Relaxed point defects in HfO2 (P42/nmc)

Each is one defect in a periodic cell, named by the atoms that it adds and removes. Nearby atoms may have rearranged, and its site needn't be the most stable one. Unless it was free, the lattice is the bulk crystal's, which may come from another functional.

One Hf vacancy (Hf19O40, charge -4), loosely relaxed in r2SCAN:
59
Lattice="3.5768 7.1536 -5.2026 3.5768 7.1536 5.2026 7.1536 -3.5768 -5.2026" pbc="T T T"
O 9.802 2.364 -8.178
O 8.192 4.555 -7.488
Hf 6.378 4.475 -6.452
Hf 9.945 4.533 -6.441
O 6.513 2.639 -5.63
O 9.585 2.724 -5.63
O 6.337 6.307 -5.462
O 9.734 6.331 -5.539
O 13.504 9.696 -5.524
O 8.027 8.142 -5.012
O 4.726 4.403 -4.879
O 8.123 0.832 -4.812
O 7.976 4.535 -4.815
O 11.315 8.084 -4.833
Hf 8.077 -1.04 -3.932
Hf 4.327 2.655 -3.869
Hf 8.048 2.684 -3.902
Hf 4.472 6.223 -3.889
Hf 11.592 6.259 -3.918
Hf 8.021 6.403 -3.928
Hf 11.627 9.836 -3.903
Hf 8.049 9.866 -3.889
O 6.199 2.605 -2.997
O 9.9 2.761 -2.997
O 9.873 10.152 -2.974
O 6.327 -0.64 -2.925
O 9.773 6.003 -2.927
O 6.27 6.067 -2.921
O 6.251 10.032 -2.921
O 2.583 2.662 -2.79
O 4.255 7.984 -2.56
O 8.268 8.11 -2.559
O 4.423 0.976 -2.339
O 4.405 4.362 -2.263
O 11.483 7.96 -2.283
O 8.12 11.734 -2.265
O 8.096 1.143 -2.177
O 8.007 4.226 -2.181
Hf 6.259 1.014 -1.356
Hf 9.841 4.352 -1.357
Hf 6.203 4.577 -1.362
Hf 6.323 11.517 -1.358
Hf 2.685 0.894 -1.299
Hf 2.567 4.465 -1.251
Hf 9.73 7.985 -1.238
O 2.608 2.634 -0.258
O 6.171 2.823 -0.32
O 9.941 6.187 -0.336
O 6.322 6.043 -0.04
O 6.198 10.049 -0.042
O 0.917 0.796 0.189
O 4.218 4.538 0.326
O 4.276 8.035 0.321
O 8.243 8.058 0.322
O 8.357 4.433 0.366
Hf 4.619 6.288 1.333
Hf 8.087 6.257 1.282
O 6.364 6.279 2.413
O 4.524 7.968 2.862

One Hf vacancy (Hf19O40, charge -3, atomic moments summing to 0.9 μB), relaxed in r2SCAN:
59
Lattice="3.5768 7.1536 -5.2026 3.5768 7.1536 5.2026 7.1536 -3.5768 -5.2026" pbc="T T T"
O 9.801 2.417 -8.157
O 8.178 4.56 -7.497
Hf 6.371 4.476 -6.455
Hf 9.927 4.524 -6.434
O 6.501 2.648 -5.606
O 9.598 2.716 -5.606
O 6.32 6.301 -5.457
O 9.753 6.329 -5.53
O 13.51 9.709 -5.517
O 8.027 8.131 -5.012
O 4.699 4.403 -4.882
O 11.364 8.085 -4.853
O 8.113 0.83 -4.823
O 7.988 4.537 -4.828
Hf 8.08 -1.027 -3.94
Hf 4.336 2.65 -3.863
Hf 8.047 2.684 -3.905
Hf 4.47 6.226 -3.896
Hf 11.595 6.262 -3.911
Hf 8.019 6.394 -3.934
Hf 11.625 9.836 -3.902
Hf 8.051 9.864 -3.895
O 6.197 2.617 -2.982
O 9.9 2.75 -2.986
O 9.873 10.105 -2.954
O 6.325 -0.67 -2.921
O 9.775 6.03 -2.922
O 6.267 6.077 -2.909
O 6.252 10.022 -2.911
O 2.595 2.662 -2.791
O 4.268 7.991 -2.55
O 8.258 8.105 -2.554
O 4.43 0.958 -2.344
O 4.406 4.381 -2.272
O 11.499 7.957 -2.291
O 8.116 11.717 -2.271
O 8.085 1.132 -2.201
O 8.014 4.238 -2.207
Hf 6.258 1.005 -1.352
Hf 9.842 4.36 -1.355
Hf 6.21 4.563 -1.363
Hf 6.313 11.531 -1.364
Hf 2.685 0.893 -1.3
Hf 2.575 4.465 -1.252
Hf 9.745 7.994 -1.236
O 2.624 2.639 -0.255
O 6.168 2.807 -0.312
O 9.923 6.19 -0.329
O 6.318 6.056 -0.048
O 6.205 10.038 -0.05
O 0.916 0.808 0.193
O 8.308 4.43 0.345
O 4.247 4.535 0.32
O 4.287 8.037 0.309
O 8.237 8.056 0.312
Hf 4.61 6.287 1.339
Hf 8.082 6.253 1.286
O 6.351 6.278 2.412
O 4.518 7.984 2.857

One Hf vacancy (Hf19O40, charge -5, atomic moments summing to 0.7 μB), loosely relaxed in r2SCAN:
59
Lattice="3.5768 7.1536 -5.2026 3.5768 7.1536 5.2026 7.1536 -3.5768 -5.2026" pbc="T T T"
O 9.809 2.385 -8.196
O 8.163 4.522 -7.487
Hf 9.935 4.556 -6.503
Hf 6.358 4.449 -6.431
O 6.549 2.6 -5.654
O 9.548 2.764 -5.654
O 9.622 6.337 -5.588
O 13.501 9.689 -5.539
O 6.317 6.308 -5.438
O 8.016 8.176 -5.032
O 4.717 4.363 -4.863
O 8.19 0.833 -4.786
O 7.908 4.532 -4.786
O 11.312 8.052 -4.83
Hf 8.055 -1.063 -3.968
Hf 8.044 6.427 -3.966
Hf 4.297 2.566 -3.882
Hf 8.049 2.682 -3.907
Hf 4.51 6.186 -3.871
Hf 11.681 6.206 -3.87
Hf 11.625 9.834 -3.911
Hf 8.01 9.907 -3.871
O 6.175 2.567 -3.007
O 9.922 2.799 -3.009
O 9.865 10.134 -2.993
O 6.331 -0.668 -2.938
O 9.768 6.033 -2.938
O 6.312 6.077 -2.905
O 6.209 10.021 -2.906
O 2.635 2.782 -2.695
O 4.281 7.973 -2.581
O 8.243 8.123 -2.581
O 4.418 0.9 -2.358
O 11.512 7.998 -2.283
O 8.097 1.174 -2.166
O 8.004 4.194 -2.167
O 4.442 4.457 -2.247
O 8.081 11.639 -2.246
Hf 6.268 1.015 -1.351
Hf 2.684 0.894 -1.291
Hf 9.832 4.35 -1.35
Hf 6.22 4.602 -1.34
Hf 9.74 7.961 -1.299
Hf 6.303 11.492 -1.339
Hf 2.586 4.492 -1.23
O 10.053 6.181 -0.385
O 6.179 2.828 -0.335
O 2.63 2.634 -0.235
O 6.331 6.073 -0.023
O 6.192 10.019 -0.025
O 0.931 0.764 0.17
O 4.229 4.578 0.339
O 8.338 8.026 0.276
O 4.182 8.067 0.276
O 8.364 4.463 0.373
Hf 7.997 6.308 1.332
Hf 4.648 6.375 1.322
O 6.311 6.159 2.508
O 4.528 8.043 2.844

One interstitial Hf atom (Hf21O40, charge +4), loosely relaxed in r2SCAN:
61
Lattice="3.5768 7.1536 -5.2026 3.5768 7.1536 5.2026 7.1536 -3.5768 -5.2026" pbc="T T T"
O 9.783 2.694 -7.997
O 8.008 4.459 -7.56
Hf 9.893 4.433 -6.575
Hf 6.274 4.54 -6.451
O 6.212 6.474 -5.576
O 6.243 2.652 -5.473
O 9.834 2.703 -5.461
O 13.48 9.733 -5.456
O 9.842 6.199 -5.4
O 4.534 4.383 -5.056
O 8.079 0.926 -5.024
O 7.996 4.442 -5.017
O 11.502 8.116 -4.959
O 8.137 8.029 -4.721
Hf 8.05 2.685 -3.98
Hf 8.243 10.076 -3.955
Hf 7.799 -0.685 -3.896
Hf 4.598 2.658 -3.906
Hf 4.232 5.98 -3.932
Hf 8.321 6.037 -3.865
Hf 11.642 6.371 -3.933
Hf 6.243 8.002 -3.918
Hf 11.606 9.825 -3.846
O 6.257 6.091 -3.149
O 6.253 9.897 -3.114
O 2.7 2.62 -2.971
O 9.76 2.547 -2.868
O 6.335 2.775 -2.868
O 6.204 -1.019 -2.779
O 9.924 6.314 -2.764
O 9.844 9.752 -2.819
O 7.96 0.794 -2.368
O 4.595 0.933 -2.356
O 4.416 4.447 -2.422
O 8.145 4.526 -2.364
O 11.645 8.017 -2.359
O 8.092 11.609 -2.428
O 4.691 7.962 -2.257
O 7.818 7.962 -2.273
Hf 2.689 0.889 -1.742
Hf 6.268 4.465 -1.448
Hf 9.769 8.06 -1.373
Hf 6.255 11.616 -1.433
Hf 2.65 4.412 -1.256
Hf 6.264 0.887 -1.188
Hf 9.846 4.457 -1.174
Hf 6.253 8.031 -0.889
O 2.654 2.451 -0.363
O 6.17 2.761 -0.264
O 6.329 6.127 -0.282
O 6.16 9.936 -0.295
O 9.827 6.301 -0.197
O 8.155 4.384 0.246
O 4.365 4.529 0.153
O 4.507 8.047 0.34
O 8.007 8.026 0.324
O 0.756 0.879 0.515
Hf 8.043 6.129 1.281
Hf 4.352 6.258 1.304
O 6.247 6.28 2.244
O 4.361 7.939 2.871

O in place of one Hf atom (Hf19O41, charge +2, atomic moments summing to 1.7 μB), loosely relaxed in r2SCAN:
60
Lattice="3.5768 7.1536 -5.2026 3.5768 7.1536 5.2026 7.1536 -3.5768 -5.2026" pbc="T T T"
O 9.66 2.923 -7.988
O 10.089 6.059 -7.872
O 7.991 4.795 -7.37
Hf 6.223 4.342 -6.546
Hf 9.761 4.433 -6.305
O 6.039 6.243 -5.573
O 6.256 2.636 -5.466
O 9.834 2.571 -5.384
O 13.3 9.822 -5.419
O 9.797 6.299 -5.288
O 7.922 7.967 -5.137
O 8.025 0.852 -4.97
O 4.271 4.338 -4.945
O 8.12 4.432 -4.899
O 11.701 7.948 -4.95
O 6.213 6.182 -4.112
Hf 4.55 2.492 -4.029
Hf 4.133 6.163 -3.963
Hf 8.016 9.681 -3.967
Hf 8.152 -0.885 -3.927
Hf 8.023 2.619 -3.936
Hf 11.532 9.759 -3.932
Hf 4.676 -0.962 -3.786
Hf 11.707 6.193 -3.823
Hf 8.3 6.292 -3.823
O 6.257 2.904 -2.862
O 6.326 10.066 -2.892
O 9.798 10.091 -2.887
O 2.817 2.653 -2.835
O 9.698 2.903 -2.812
O 10 6.169 -2.686
O 8.309 8.034 -2.656
O 4.693 0.865 -2.463
O 8.019 0.991 -2.381
O 11.627 8.109 -2.366
O 4.461 4.796 -2.292
O 7.884 4.938 -2.203
O 8.032 11.986 -2.235
O 4.724 7.687 -2.149
Hf 2.855 0.94 -1.471
O 5.939 7.445 -1.536
Hf 6.25 11.575 -1.352
Hf 6.343 0.761 -1.264
Hf 6.204 4.3 -1.251
Hf 2.66 4.469 -1.299
Hf 9.852 4.484 -1.265
Hf 9.765 7.913 -1.259
O 5.885 6.45 -0.64
O 2.686 2.672 -0.283
O 6.282 2.513 -0.241
O 6.295 9.791 -0.17
O 9.843 6.2 -0.126
O 8.196 7.924 0.208
O 4.641 4.442 0.326
O 7.837 4.49 0.337
O 4.185 8.071 0.417
O 0.736 0.871 0.457
Hf 4.393 6.274 1.374
O 6.316 6.531 2.071
O 4.527 8.032 3.02

O in place of one Hf atom (Hf19O41, charge -2), loosely relaxed in r2SCAN:
60
Lattice="3.5768 7.1536 -5.2026 3.5768 7.1536 5.2026 7.1536 -3.5768 -5.2026" pbc="T T T"
O 9.977 2.77 -8.067
O 8.154 4.572 -7.492
Hf 6.407 4.442 -6.538
Hf 9.854 4.581 -6.352
O 9.537 2.712 -5.587
O 6.321 2.716 -5.515
O 6.1 6.163 -5.488
O 13.527 9.752 -5.531
O 9.766 6.424 -5.405
O 7.974 0.919 -4.896
O 8.072 4.593 -4.866
O 7.759 8.09 -4.912
O 11.681 8.058 -4.931
O 4.495 7.958 -4.692
Hf 4.496 6.029 -4.031
Hf 8.115 -0.893 -3.927
Hf 4.524 2.533 -3.873
Hf 8.107 2.727 -3.919
Hf 11.557 6.231 -3.924
Hf 8.193 9.823 -3.865
Hf 11.792 9.791 -3.877
Hf 8.019 6.407 -3.78
O 6.364 10.197 -3.113
O 6.305 -0.868 -2.856
O 9.889 2.554 -2.95
O 6.279 2.691 -2.911
O 6.221 6.04 -2.902
O 10.005 10.061 -2.945
O 9.827 6.113 -2.814
O 8.343 8.144 -2.526
O 4.387 4.358 -2.383
O 11.629 8.042 -2.368
O 8.212 11.71 -2.361
O 4.519 0.989 -2.262
O 8.055 0.971 -2.334
O 8.051 4.328 -2.228
O 4.595 8.521 -2.063
Hf 6.342 11.597 -1.479
Hf 6.332 0.952 -1.357
Hf 6.183 4.512 -1.351
Hf 2.695 0.849 -1.29
Hf 9.838 4.42 -1.271
Hf 2.653 4.51 -1.259
O 5.826 8.47 -1.307
Hf 9.852 7.994 -1.22
O 2.373 2.679 -0.488
O 5.859 9.688 -0.534
O 6.169 2.692 -0.281
O 9.953 6.193 -0.275
O 6.301 5.986 -0.029
O 4.279 4.479 0.213
O 7.819 11.378 0.2
O 8.293 4.386 0.337
O 8.282 7.983 0.307
O 4.078 7.97 0.465
Hf 4.65 6.232 1.347
Hf 8.101 6.188 1.262
O 6.217 9.625 2.1
O 6.403 6.364 2.403
O 4.474 7.883 2.989

O in place of one Hf atom (Hf19O41, charge +3, atomic moments summing to 0.8 μB), loosely relaxed in r2SCAN:
60
Lattice="3.5768 7.1536 -5.2026 3.5768 7.1536 5.2026 7.1536 -3.5768 -5.2026" pbc="T T T"
O 9.666 2.909 -7.983
O 10.089 6.064 -7.847
O 8.022 4.743 -7.411
Hf 6.258 4.347 -6.572
Hf 9.792 4.438 -6.3
O 5.954 6.228 -5.559
O 6.202 2.64 -5.504
O 9.821 2.584 -5.382
O 13.363 9.898 -5.407
O 6.439 -1.12 -5.286
O 9.82 6.319 -5.28
O 7.899 7.959 -5.161
O 7.974 0.905 -5.002
O 11.717 7.993 -4.972
O 8.09 4.468 -4.939
O 4.489 8.061 -4.538
Hf 4.546 2.402 -4.058
O 6.194 6.226 -4.107
Hf 7.981 2.668 -3.971
Hf 8.028 9.68 -3.99
Hf 8.18 -0.732 -3.85
Hf 4.128 6.095 -3.923
Hf 8.292 6.336 -3.857
Hf 11.54 9.785 -3.946
Hf 4.695 -1.01 -3.763
Hf 11.716 6.228 -3.841
O 6.223 2.898 -2.887
O 6.378 10.131 -2.883
O 9.813 10.117 -2.924
O 2.809 2.614 -2.843
O 9.66 2.862 -2.826
O 9.977 6.172 -2.692
O 8.341 8.055 -2.667
O 4.675 0.846 -2.479
O 8.006 0.972 -2.407
O 11.636 8.083 -2.393
O 4.443 4.794 -2.277
O 7.844 4.917 -2.276
O 8.049 12.029 -2.177
O 4.746 7.7 -2.11
Hf 2.819 0.945 -1.48
O 5.942 7.482 -1.479
Hf 9.688 4.465 -1.393
Hf 6.325 0.765 -1.283
Hf 2.655 4.481 -1.292
Hf 9.816 7.869 -1.273
Hf 6.265 11.585 -1.324
Hf 6.164 4.299 -1.245
O 5.897 6.45 -0.641
O 6.259 2.518 -0.257
O 2.676 2.706 -0.269
O 6.297 9.756 -0.185
O 8.312 7.803 0.185
O 4.653 4.462 0.345
O 7.836 4.5 0.265
O 7.737 11.437 0.314
O 4.173 8.074 0.452
Hf 4.393 6.272 1.404
O 6.328 6.515 2.09
O 4.476 7.997 3.081

O in place of one Hf atom (Hf19O41, charge +1, atomic moments summing to 0.9 μB), loosely relaxed in r2SCAN:
60
Lattice="3.5768 7.1536 -5.2026 3.5768 7.1536 5.2026 7.1536 -3.5768 -5.2026" pbc="T T T"
O 9.667 2.951 -8.013
O 10.08 6.06 -7.893
O 7.983 4.796 -7.361
Hf 6.188 4.358 -6.541
Hf 9.749 4.429 -6.308
O 6.094 6.263 -5.552
O 6.26 2.618 -5.512
O 9.801 2.566 -5.399
O 13.326 9.775 -5.421
O 9.789 6.295 -5.335
O 7.95 7.987 -5.13
O 8.01 0.834 -4.966
O 4.425 4.368 -4.961
O 8.116 4.438 -4.885
O 11.608 7.977 -4.946
Hf 4.466 2.488 -4.096
O 6.242 6.229 -4.087
Hf 4.157 6.17 -3.971
Hf 8.018 9.697 -3.962
Hf 8.159 -0.894 -3.915
Hf 8 2.615 -3.94
Hf 11.783 6.193 -3.891
Hf 11.532 9.783 -3.935
Hf 4.671 -0.964 -3.788
Hf 8.336 6.297 -3.831
O 6.24 2.917 -2.88
O 6.326 10.023 -2.879
O 9.8 10.128 -2.911
O 2.827 2.657 -2.775
O 9.666 2.991 -2.848
O 10.037 6.159 -2.707
O 8.34 8.039 -2.656
O 4.679 0.854 -2.472
O 8.048 0.983 -2.366
O 11.65 8.124 -2.368
O 4.45 4.827 -2.301
O 7.875 4.975 -2.199
O 7.979 11.953 -2.235
O 4.716 7.71 -2.133
Hf 2.874 0.938 -1.455
O 5.931 7.468 -1.513
Hf 6.343 0.787 -1.283
Hf 6.192 4.321 -1.275
Hf 2.671 4.458 -1.285
Hf 9.868 4.457 -1.288
Hf 9.791 7.871 -1.255
Hf 6.246 11.423 -1.23
O 5.866 6.473 -0.609
O 6.261 2.55 -0.27
O 2.681 2.666 -0.262
O 9.851 6.16 -0.137
O 6.239 9.778 -0.095
O 8.22 7.895 0.193
O 4.614 4.456 0.315
O 7.831 4.491 0.329
O 4.129 8.053 0.438
O 0.759 0.864 0.458
Hf 4.365 6.271 1.396
O 6.302 6.498 2.084
O 4.549 7.987 3.035

O in place of one Hf atom (Hf19O41, charge -1, atomic moments summing to 0.9 μB), loosely relaxed in r2SCAN:
60
Lattice="3.5768 7.1536 -5.2026 3.5768 7.1536 5.2026 7.1536 -3.5768 -5.2026" pbc="T T T"
O 9.936 2.729 -8.067
O 8.121 4.609 -7.45
Hf 6.37 4.466 -6.533
Hf 9.795 4.638 -6.305
O 9.608 2.75 -5.549
O 6.302 2.759 -5.469
O 6.104 6.186 -5.47
O 13.505 9.785 -5.538
O 9.767 6.47 -5.356
O 11.804 7.976 -4.974
O 7.991 0.975 -4.942
O 7.743 8.142 -4.94
O 8.108 4.615 -4.848
O 4.469 7.978 -4.645
Hf 8.107 -0.826 -3.979
Hf 4.466 6.04 -4.032
Hf 4.531 2.552 -3.892
Hf 8.096 2.76 -3.902
Hf 11.768 9.75 -3.929
Hf 11.488 6.253 -3.836
Hf 7.96 6.459 -3.798
Hf 8.202 9.842 -3.849
O 6.35 10.188 -3.124
O 9.889 2.514 -2.953
O 6.275 2.668 -2.879
O 6.199 6.016 -2.889
O 10.019 9.978 -2.881
O 6.357 -0.949 -2.808
O 9.753 6.152 -2.768
O 8.261 8.158 -2.514
O 8.046 0.931 -2.367
O 4.364 4.316 -2.401
O 11.629 7.994 -2.398
O 8.211 11.682 -2.4
O 4.537 0.925 -2.293
O 8.043 4.289 -2.2
O 4.732 8.379 -2.029
Hf 6.33 11.654 -1.518
Hf 6.332 0.961 -1.367
Hf 2.688 0.867 -1.328
Hf 6.159 4.508 -1.344
Hf 2.645 4.56 -1.267
O 5.91 8.361 -1.331
Hf 9.811 4.478 -1.223
Hf 9.822 8.054 -1.234
O 6.091 9.502 -0.632
O 2.336 2.699 -0.543
O 6.264 2.667 -0.229
O 9.97 6.246 -0.246
O 6.291 6.019 -0.051
O 4.312 4.458 0.18
O 7.775 11.387 0.164
O 8.307 7.984 0.301
O 8.293 4.415 0.385
O 4.109 8.03 0.454
Hf 4.632 6.247 1.308
Hf 8.102 6.218 1.315
O 6.21 9.529 2.02
O 6.357 6.371 2.394
O 4.426 7.912 3.002

Hf in place of one O atom (Hf21O39, charge +2), loosely relaxed in r2SCAN:
60
Lattice="3.5768 7.1536 -5.2026 3.5768 7.1536 5.2026 7.1536 -3.5768 -5.2026" pbc="T T T"
Hf 9.959 4.445 -9.122
O 9.875 2.437 -8.185
O 8.269 4.475 -7.589
Hf 6.281 4.465 -6.574
Hf 9.88 4.562 -6.187
O 6.323 2.667 -5.569
O 9.805 2.662 -5.505
O 13.705 10.04 -5.511
O 6.12 6.3 -5.417
O 9.857 6.425 -5.392
O 7.992 0.955 -5
O 4.476 4.311 -5.017
O 8.007 4.581 -4.995
O 7.951 8.101 -4.981
O 11.829 8.068 -4.958
Hf 7.957 2.751 -4.016
Hf 4.459 2.573 -3.939
Hf 4.656 5.986 -3.885
Hf 11.671 6.303 -3.866
Hf 8.036 6.383 -3.914
Hf 11.525 9.749 -3.884
Hf 8.073 9.835 -3.896
Hf 8.242 -0.674 -3.841
O 6.239 2.479 -2.964
O 9.77 2.8 -2.971
O 6.289 -0.731 -2.933
O 9.793 6.182 -2.859
O 9.807 10.111 -2.913
O 2.716 2.75 -2.835
O 6.319 6.4 -2.792
O 6.368 9.798 -2.766
O 7.849 4.417 -2.475
O 4.403 0.871 -2.391
O 11.534 8.029 -2.384
O 8.167 8.077 -2.372
O 8.158 0.898 -2.325
O 4.581 4.429 -2.348
O 7.991 11.747 -2.343
O 4.366 8.099 -2.176
Hf 9.702 4.417 -1.663
Hf 6.288 0.91 -1.455
Hf 2.691 4.498 -1.391
Hf 6.299 8.045 -1.391
Hf 2.704 0.916 -1.273
Hf 6.26 4.49 -1.181
Hf 9.885 7.866 -1.175
Hf 6.317 11.608 -1.184
O 6.278 2.627 -0.288
O 10.098 5.982 -0.269
O 2.52 2.679 -0.229
O 6.188 6.306 -0.188
O 6.25 9.734 -0.21
O 4.432 4.436 0.234
O 8.039 4.469 0.162
O 8.172 7.962 0.191
O 4.318 8.062 0.449
Hf 4.454 6.198 1.332
Hf 7.938 6.297 1.347
O 6.245 6.173 2.408
O 4.512 8.071 2.979

Hf in place of one O atom (Hf21O39, charge +4), loosely relaxed in r2SCAN:
60
Lattice="3.5768 7.1536 -5.2026 3.5768 7.1536 5.2026 7.1536 -3.5768 -5.2026" pbc="T T T"
Hf 9.888 4.394 -9.075
O 9.767 2.386 -8.278
O 8.217 4.45 -7.581
Hf 6.221 4.614 -6.509
Hf 9.755 4.647 -6.148
O 9.725 2.713 -5.578
O 13.6 9.949 -5.556
O 6.328 2.824 -5.487
O 5.93 6.41 -5.41
O 7.134 -1.67 -5.31
O 9.788 6.469 -5.301
O 7.921 0.992 -5.074
O 11.771 7.969 -5.062
O 4.448 4.315 -5.004
O 7.993 4.677 -4.971
O 7.842 8.106 -4.905
Hf 7.969 2.798 -3.984
Hf 11.432 9.624 -3.958
Hf 8.197 -0.531 -3.868
Hf 4.502 2.535 -3.931
Hf 7.987 9.882 -3.905
Hf 4.578 5.935 -3.822
Hf 11.679 6.243 -3.834
Hf 8.063 6.428 -3.79
O 9.844 2.859 -3.074
O 6.351 -0.799 -2.864
O 6.247 2.56 -2.889
O 2.733 2.719 -2.815
O 9.772 9.851 -2.815
O 9.808 6.224 -2.728
O 6.289 6.269 -2.742
O 6.263 9.835 -2.748
O 4.322 7.984 -2.473
O 4.447 0.861 -2.352
O 8.179 1.023 -2.424
O 7.94 4.401 -2.417
O 11.546 7.986 -2.45
O 8.008 11.693 -2.373
O 4.532 4.438 -2.324
O 8.01 8.067 -2.309
Hf 9.833 4.358 -1.692
Hf 6.355 0.938 -1.437
Hf 2.651 4.53 -1.404
Hf 6.102 8.018 -1.422
Hf 2.747 0.999 -1.293
Hf 9.821 8.259 -1.35
Hf 6.284 4.511 -1.206
Hf 6.345 11.532 -1.175
O 6.247 2.612 -0.243
O 2.586 2.751 -0.182
O 6.276 6.356 -0.157
O 6.364 9.654 -0.188
O 8.014 4.448 0.236
O 4.492 4.49 0.234
O 4.372 8.082 0.192
O 8.509 7.891 0.272
Hf 4.527 6.249 1.287
Hf 7.933 6.302 1.375
O 6.249 6.178 2.443
O 4.581 8.054 2.758

Hf in place of one O atom (Hf21O39, charge +6), loosely relaxed in r2SCAN:
60
Lattice="3.5768 7.1536 -5.2026 3.5768 7.1536 5.2026 7.1536 -3.5768 -5.2026" pbc="T T T"
Hf 9.839 4.457 -9.087
O 9.794 2.57 -8.294
O 8.132 4.449 -7.534
Hf 6.198 4.507 -6.524
Hf 9.699 4.567 -6.112
O 9.877 2.658 -5.499
O 6.723 -1.234 -5.366
O 6.289 2.785 -5.389
O 6.186 6.305 -5.356
O 9.906 6.441 -5.36
O 4.384 4.373 -5.075
O 7.995 1.056 -5.041
O 7.978 8.128 -5.036
O 11.96 8.094 -5.019
O 8.132 4.58 -4.859
Hf 4.482 2.599 -3.985
Hf 8.149 -0.514 -3.879
Hf 4.663 5.94 -3.855
Hf 11.736 6.249 -3.936
Hf 8.048 6.452 -3.87
Hf 8.012 9.836 -3.865
Hf 7.942 2.766 -3.828
Hf 11.37 9.576 -3.816
O 6.24 -0.882 -2.897
O 9.844 2.705 -2.852
O 6.171 2.629 -2.783
O 2.765 2.743 -2.825
O 9.807 6.276 -2.818
O 4.494 8.001 -2.841
O 6.254 9.903 -2.751
O 6.341 6.187 -2.733
O 9.732 9.756 -2.702
O 4.407 0.814 -2.421
O 8.044 0.946 -2.392
O 4.507 4.505 -2.367
O 7.983 8.044 -2.369
O 11.585 8.003 -2.408
O 8.057 11.617 -2.429
O 7.984 4.33 -2.3
Hf 9.896 4.51 -1.689
Hf 6.13 7.975 -1.459
Hf 2.706 0.902 -1.354
Hf 6.203 0.939 -1.376
Hf 2.668 4.427 -1.353
Hf 9.828 8.095 -1.255
Hf 6.316 11.452 -1.316
Hf 6.259 4.43 -1.242
O 2.443 2.617 -0.192
O 6.256 6.274 -0.169
O 6.321 9.65 -0.234
O 7.068 14.052 -0.177
O 6.322 2.608 -0.145
O 4.405 8.052 0.087
O 4.422 4.38 0.187
O 8.317 7.945 0.229
O 8.062 4.429 0.366
Hf 4.386 6.185 1.212
Hf 7.744 6.386 1.347
O 6.133 6.244 2.45
O 4.566 8.152 2.668

Hf in place of one O atom (Hf21O39, charge +3, atomic moments summing to 0.7 μB), loosely relaxed in r2SCAN:
60
Lattice="3.5768 7.1536 -5.2026 3.5768 7.1536 5.2026 7.1536 -3.5768 -5.2026" pbc="T T T"
Hf 9.941 4.432 -9.118
O 9.825 2.411 -8.243
O 8.279 4.45 -7.569
Hf 6.28 4.49 -6.54
Hf 9.859 4.555 -6.138
O 6.301 2.706 -5.477
O 9.848 2.651 -5.507
O 13.784 10.122 -5.528
O 6.111 6.319 -5.406
O 9.893 6.428 -5.404
O 7.99 0.995 -5.027
O 4.458 4.34 -5.019
O 8.038 4.583 -4.971
O 7.935 8.102 -4.969
O 11.84 8.094 -4.997
Hf 7.963 2.754 -3.961
Hf 8.202 -0.604 -3.866
Hf 4.496 2.588 -3.945
Hf 11.71 6.308 -3.892
Hf 8.007 6.396 -3.881
Hf 11.47 9.714 -3.859
Hf 8.052 9.819 -3.854
Hf 4.611 5.972 -3.848
O 9.817 2.802 -2.983
O 6.303 -0.741 -2.949
O 6.241 2.571 -2.877
O 2.751 2.753 -2.852
O 9.807 6.208 -2.902
O 6.293 6.362 -2.783
O 6.305 9.81 -2.774
O 9.788 9.944 -2.789
O 4.444 0.874 -2.392
O 8.151 0.963 -2.373
O 7.904 4.436 -2.428
O 11.545 7.983 -2.391
O 8.022 11.706 -2.358
O 4.562 4.458 -2.332
O 4.299 7.994 -2.283
O 8.083 8.043 -2.345
Hf 9.793 4.461 -1.716
Hf 6.306 0.918 -1.428
Hf 2.674 4.472 -1.39
Hf 6.192 8.022 -1.364
Hf 2.749 0.913 -1.313
Hf 6.271 4.442 -1.191
Hf 9.841 7.96 -1.222
Hf 6.33 11.613 -1.212
O 10.058 5.999 -0.279
O 2.467 2.648 -0.243
O 6.265 2.602 -0.222
O 6.207 6.274 -0.195
O 6.258 9.758 -0.238
O 4.436 4.396 0.245
O 8.182 7.984 0.205
O 7.99 4.428 0.268
O 4.413 8.057 0.338
Hf 4.483 6.174 1.293
Hf 7.944 6.306 1.32
O 6.262 6.167 2.411
O 4.564 8.105 2.882

Hf in place of one O atom (Hf21O39, charge +1, atomic moments summing to 0.8 μB), loosely relaxed in r2SCAN:
60
Lattice="3.5768 7.1536 -5.2026 3.5768 7.1536 5.2026 7.1536 -3.5768 -5.2026" pbc="T T T"
Hf 9.961 4.444 -9.147
O 9.878 2.446 -8.166
O 8.21 4.469 -7.597
Hf 6.302 4.457 -6.604
Hf 9.872 4.562 -6.255
O 6.361 2.689 -5.57
O 9.833 2.676 -5.509
O 13.553 9.909 -5.495
O 6.148 6.24 -5.429
O 9.82 6.399 -5.401
O 8.047 0.962 -5.017
O 4.464 4.312 -4.997
O 8.043 4.558 -4.987
O 11.729 8.031 -4.99
O 7.934 8.078 -4.937
Hf 7.997 2.746 -3.995
Hf 8.253 -0.697 -3.879
Hf 4.442 2.607 -3.885
Hf 4.664 6.007 -3.901
Hf 8.063 6.34 -3.899
Hf 11.649 6.293 -3.877
Hf 11.542 9.74 -3.919
Hf 8.072 9.84 -3.922
O 6.256 2.463 -2.98
O 9.797 2.797 -2.951
O 6.298 -0.761 -2.883
O 9.81 6.177 -2.856
O 9.81 10.049 -2.926
O 2.686 2.75 -2.839
O 6.326 6.352 -2.788
O 6.373 9.785 -2.794
O 8.167 0.893 -2.352
O 7.887 4.405 -2.443
O 11.537 8.039 -2.395
O 8.152 8.056 -2.352
O 4.408 0.878 -2.346
O 4.579 4.406 -2.341
O 8.006 11.729 -2.339
O 4.407 8.084 -2.229
Hf 9.745 4.431 -1.572
Hf 6.317 0.903 -1.446
Hf 2.674 4.514 -1.391
Hf 6.299 8.06 -1.387
Hf 2.678 0.896 -1.221
Hf 6.274 4.52 -1.187
Hf 9.868 7.94 -1.187
Hf 6.311 11.607 -1.196
O 6.261 2.637 -0.309
O 2.58 2.71 -0.24
O 9.973 6.127 -0.231
O 6.21 6.33 -0.2
O 6.226 9.755 -0.222
O 4.469 4.462 0.247
O 8.018 4.482 0.183
O 8.139 8.034 0.214
O 4.33 8.068 0.414
Hf 4.458 6.22 1.331
Hf 7.965 6.337 1.338
O 6.249 6.194 2.387
O 4.514 8.06 2.984
